Relaxed point defects in Ag2CdSiS4 (I-4)

Each is one defect in a periodic cell, named by the atoms that it adds and removes. Nearby atoms may have rearranged, and its site needn't be the most stable one. Unless it was free, the lattice is the bulk crystal's, which may come from another functional.

Si in place of one Ag atom (Ag11Cd6S24Si7, charge +3), loosely relaxed in r2SCAN:
48
Lattice="2.8778 -8.6333 -5.3919 2.8778 8.6333 -5.3919 8.6333 -2.8778 5.3919" pbc="T T T"
Si 5.757 0.002 -10.778
Ag 5.748 -2.93 -8.154
Si 8.587 -0.159 -8.089
S 4.214 1.327 -6.962
S 4.131 -4.48 -6.88
S 7.288 -1.302 -6.9
Cd 5.831 -5.675 -5.493
Ag 8.553 -2.893 -5.373
Ag 2.911 2.832 -5.383
Cd 5.744 0.041 -5.342
Cd 5.861 5.68 -5.283
S 4.347 -7.57 -4.158
S 12.944 -3.977 -4.18
S 10.262 -1.585 -4.001
S 6.979 -4.163 -3.869
S 4.491 -1.615 -3.885
S 7.045 1.639 -3.876
S 4.514 4.08 -3.888
Ag 2.861 -5.691 -2.803
Si 11.591 -2.707 -2.799
Ag 8.652 -5.766 -2.736
Si 5.731 -2.888 -2.699
Ag 8.573 -0.055 -2.694
Si 5.773 2.848 -2.667
Si 11.334 2.956 -2.684
Ag 2.932 -0.05 -2.617
Ag 8.599 5.742 -2.569
S 10.447 -4.14 -1.73
S 6.843 -7.337 -1.619
S 4.428 -4.148 -1.556
S 7.009 -1.698 -1.472
S 4.545 1.582 -1.454
S 10.258 1.591 -1.483
S 6.982 4.102 -1.408
S 10.445 -10.037 -1.216
S 1.062 -1.439 -1.245
Cd 8.748 -2.971 -0.144
Ag 5.708 -5.681 0.009
Ag 11.521 -5.664 -0.022
Ag 5.832 -0.027 -0.019
Cd 8.505 2.659 -0.027
Cd 8.471 -8.382 0.079
S 9.854 -6.786 1.538
S 7.326 -4.385 1.49
S 9.962 -1.37 1.496
S 4.19 -1.268 1.524
S 7.385 1.067 1.646
Si 8.805 -0.098 2.711

Si in place of one Ag atom (Ag11Cd6S24Si7, charge +2, atomic moments summing to 0.7 μB), loosely relaxed in r2SCAN:
48
Lattice="2.8778 -8.6333 -5.3919 2.8778 8.6333 -5.3919 8.6333 -2.8778 5.3919" pbc="T T T"
Ag 5.771 -2.935 -8.136
Si 8.619 -0.104 -8.082
S 4.121 -4.471 -6.889
S 7.33 -1.285 -6.896
S 4.18 1.284 -6.932
Cd 5.783 -5.709 -5.467
Ag 8.578 -2.882 -5.369
Ag 2.89 -2.805 -5.406
Cd 5.756 0.023 -5.354
Ag 2.884 2.828 -5.383
Cd 5.847 5.696 -5.314
S 4.423 -7.544 -4.071
S 12.864 -4.077 -4.026
S 10.284 -1.615 -3.971
S 6.977 -4.155 -3.89
S 4.491 -1.616 -3.883
S 7.039 1.63 -3.877
S 4.514 4.083 -3.912
Ag 2.876 -5.745 -2.785
Ag 8.625 -5.776 -2.731
Si 5.733 -2.892 -2.703
Si 11.55 -2.791 -2.743
Ag 8.605 -0.062 -2.709
Si 5.767 2.858 -2.686
Si 11.417 2.905 -2.685
Ag 2.898 -0.043 -2.624
Ag 8.629 5.769 -2.595
S 6.896 -7.351 -1.551
S 10.347 -4.138 -1.627
S 4.454 -4.161 -1.545
S 6.995 -1.677 -1.481
S 4.524 1.604 -1.477
S 10.266 1.588 -1.496
S 6.979 4.132 -1.458
S 10.332 -9.887 -1.378
S 1.15 -1.554 -1.314
Cd 8.695 -2.923 -0.077
Cd 8.578 2.788 -0.056
Cd 8.563 -8.484 0.027
Ag 5.725 -5.683 0.034
Ag 5.801 -0.011 -0.02
Si 11.482 5.742 -0.005
S 9.886 -6.877 1.521
S 7.365 -4.436 1.514
S 4.183 -1.259 1.515
S 9.915 -1.314 1.511
S 7.393 1.192 1.532
Si 8.716 -0.012 2.675

Si in place of one Cd atom (Ag12Cd5S24Si7, charge +2), relaxed in r2SCAN:
48
Lattice="2.8778 -8.6333 -5.3919 2.8778 8.6333 -5.3919 8.6333 -2.8778 5.3919" pbc="T T T"
Si 8.57 0.122 -7.991
Ag 5.739 2.898 -8.006
Ag 5.793 -2.904 -7.949
S 4.101 -4.533 -6.854
S 4.308 1.049 -6.662
S 7.235 -1.086 -6.579
Cd 5.737 -5.788 -5.393
Ag 8.81 -2.957 -5.381
Si 5.755 0.01 -5.395
Ag 2.923 2.916 -5.427
S 4.687 -1.431 -4.154
S 6.815 1.48 -4.159
S 12.848 -4.227 -3.873
S 7.05 -4.105 -3.946
S 10.449 -1.66 -3.852
S 4.473 4.156 -3.9
S 4.429 -7.36 -3.839
Si 5.885 -2.793 -2.763
Ag 2.828 -0.007 -2.777
Ag 8.693 -0.041 -2.755
Ag 8.637 -5.788 -2.713
Si 11.575 -3.034 -2.68
Si 5.622 2.813 -2.731
Ag 8.663 5.715 -2.695
S 4.486 -3.915 -1.622
S 1.219 -1.594 -1.558
S 10.271 1.58 -1.569
S 7.018 3.976 -1.612
S 10.27 -9.922 -1.534
S 10.243 -4.142 -1.478
S 7.012 -1.501 -1.521
S 4.475 1.526 -1.504
S 6.979 -7.334 -1.409
Ag 5.623 -5.66 -0.102
Cd 8.728 -8.613 -0.029
Ag 11.508 -5.719 -0.001
Cd 2.825 -2.79 -0.02
Cd 8.589 -2.844 0.001
Cd 8.657 2.797 -0.013
Ag 11.5 5.749 -0.008
Ag 5.642 -0.1 0.159
S 7.351 -4.56 1.415
S 9.89 -1.217 1.433
S 9.953 -7.008 1.505
S 7.36 1.222 1.483
S 3.964 -1.285 1.696
Si 8.63 -5.765 2.638
Si 8.635 -0.015 2.676

Ag in place of one Cd atom (Ag25Cd11S48Si12, charge -1), relaxed in r2SCAN:
96
Lattice="-8.6333 -8.6333 -5.3919 -8.6333 8.6333 5.3919 -5.7555 5.7555 -10.7837" pbc="T T T"
S -12.741 -1.647 -14.701
Ag -14.393 -0.059 -13.456
S -12.765 -4.101 -12.291
S -18.514 1.632 -12.276
S -12.76 1.616 -12.29
Ag -14.396 -2.865 -10.784
Ag -11.55 -0.036 -10.768
Cd -20.14 2.883 -10.772
Cd -14.393 2.852 -10.782
Cd -8.637 2.887 -10.772
Ag -11.52 5.727 -10.786
Ag -5.764 5.761 -10.772
S -9.892 -4.517 -9.288
S -13.156 -1.251 -9.275
S -15.64 1.245 -9.277
S -9.884 1.229 -9.306
S -18.858 4.508 -9.314
S -13.148 4.493 -9.283
S -7.4 4.521 -9.299
S -15.63 7.005 -9.292
S -9.913 6.991 -9.318
Ag -11.555 -2.884 -8.109
Si -14.354 -0.001 -8.089
Si -8.632 -0.001 -8.09
Ag -17.268 2.859 -8.085
Ag -11.499 2.863 -8.077
Ag -5.743 2.921 -8.066
Si -20.142 5.719 -8.09
Si -14.389 5.751 -8.086
Si -8.635 5.789 -8.084
Ag -17.267 8.625 -8.08
Ag -11.502 8.623 -8.09
S -9.881 -7.006 -6.883
S -9.879 -1.255 -6.895
S -15.623 -1.233 -6.872
S -13.15 1.281 -6.856
S -7.393 1.26 -6.897
S -15.644 4.514 -6.88
S -9.885 4.503 -6.9
S -18.899 7.008 -6.901
S -13.145 7.002 -6.88
S -7.395 6.992 -6.893
S -15.643 10.264 -6.887
Ag -8.647 -2.881 -5.397
Cd -17.266 0.004 -5.409
Cd -11.513 0.003 -5.411
Cd -5.76 0.025 -5.393
Ag -14.403 2.894 -5.376
Ag -8.611 2.908 -5.378
Ag -2.934 2.921 -5.406
Cd -17.295 5.761 -5.396
Cd -11.482 5.761 -5.396
Ag -14.397 8.639 -5.392
Ag -8.617 8.609 -5.407
S -10.259 -4.132 -3.895
S -12.758 -1.636 -3.909
S -7.004 -1.638 -3.914
S -16.021 1.627 -3.893
S -10.262 1.631 -3.906
S -4.506 1.621 -3.883
S -12.755 4.134 -3.902
S -6.986 4.12 -3.898
S -16.018 7.379 -3.904
S -10.249 7.385 -3.88
S -12.766 9.875 -3.898
Si -11.51 -2.882 -2.701
Si -5.762 -2.887 -2.703
Ag -14.388 -0.014 -2.7
Ag -8.63 -0.007 -2.698
Ag -2.884 -0.005 -2.694
Si -17.273 2.877 -2.696
Si -11.509 2.878 -2.704
Si -5.792 2.874 -2.702
Ag -14.388 5.749 -2.695
Ag -8.578 5.731 -2.708
Si -11.512 8.631 -2.695
S -10.259 -1.635 -1.5
S -4.514 -1.641 -1.502
S -12.758 1.626 -1.507
S -7.007 1.595 -1.477
S -16.023 4.126 -1.494
S -10.272 4.13 -1.495
S -4.524 4.105 -1.485
S -12.768 7.386 -1.491
S -10.29 9.888 -1.478
Ag -11.497 0.011 -0.017
Cd -14.391 2.869 -0.003
Cd -8.627 2.876 -0.018
Cd -2.891 2.874 0.005
Ag -11.517 5.762 0
Ag -5.759 5.751 -0.014
S -13.138 4.506 1.486
S -7.385 4.506 1.495
S -9.882 7.004 1.491
Si -8.636 5.754 2.695
S -7.394 7.002 3.902
